Relaxed point defects in TiMn3N4 (P4/mmm)

Each is one defect in a periodic cell, named by the atoms that it adds and removes. Nearby atoms may have rearranged, and its site needn't be the most stable one. Unless it was free, the lattice is the bulk crystal's, which may come from another functional.

One N vacancy (Mn30N39Ti10, net moment 0.5 μB), relaxed in r2SCAN:
79
Lattice="-2.9328 8.9116 0 -8.94 -3.0177 0 -2.9894 -2.9894 8.4653" pbc="T T T"
N -4.474 -1.505 0.002
Ti -5.951 -0.028 0
Ti -2.98 -0.012 0.02
N -10.405 1.434 0.003
N -4.456 1.465 0.028
N -1.481 1.481 0
Ti -8.911 2.93 0.008
Ti -5.935 2.943 0.011
Ti -2.961 2.957 0.014
N -10.392 4.417 0.012
N -7.417 4.427 0
Ti -2.947 5.936 0
Mn -7.446 -1.524 2.112
N -5.978 -0.054 2.148
N -2.978 -0.012 2.089
Mn -10.408 1.439 2.143
Mn -4.454 1.468 2.124
N -8.91 2.933 2.096
N -5.93 2.935 2.087
N -2.956 2.973 2.082
Mn -7.414 4.427 2.142
Mn -4.443 4.447 2.14
N -5.925 5.915 2.09
N -2.95 5.945 2.093
Mn -4.43 7.415 2.141
N -8.917 -2.995 2.159
Mn -10.407 -1.531 2.157
Mn -4.477 -1.518 2.155
N -8.897 -0.068 2.162
Mn -7.437 1.444 2.157
Mn -10.391 4.422 2.159
N -8.928 5.936 2.165
Mn -8.957 -3.034 4.238
N -10.361 -1.528 4.233
N -4.529 -1.519 4.232
Mn -11.89 -0.044 4.229
Mn -8.959 -0.009 4.232
Mn -5.933 -0.012 4.227
Mn -2.975 -0.014 4.233
N -10.431 1.43 4.234
N -7.425 1.395 4.233
N -4.42 1.497 4.212
Mn -11.912 2.929 4.234
Mn -8.912 2.933 4.233
Mn -5.912 2.936 4.231
N -7.392 4.435 4.231
N -4.442 4.442 4.233
N -10.398 4.47 4.233
Mn -8.864 5.874 4.234
Mn -5.933 5.91 4.237
N -4.464 7.386 4.253
Mn -10.437 -4.514 6.342
N -8.913 -2.992 6.317
N -5.993 -2.978 6.303
Mn -10.413 -1.528 6.31
Mn -4.483 -1.515 6.308
N -8.895 -0.07 6.3
N -5.973 -0.051 6.307
Mn -10.409 1.438 6.324
Mn -7.432 1.443 6.306
Mn -4.453 1.468 6.324
Mn -10.387 4.422 6.309
Mn -7.415 4.426 6.322
Mn -4.44 4.437 6.325
N -11.912 -3.034 6.376
Mn -7.445 -1.523 6.354
N -11.899 -0.049 6.376
N -11.894 2.931 6.379
N -8.913 2.933 6.37
N -5.933 2.939 6.372
N -5.927 5.911 6.384
N -10.434 -4.511 8.437
Ti -11.91 -3.034 8.445
Ti -2.989 -2.985 8.451
N -10.417 -1.541 8.464
N -7.431 1.448 8.453
Ti -11.888 2.922 8.454
Ti -8.912 2.935 8.457
N -7.419 4.431 8.463
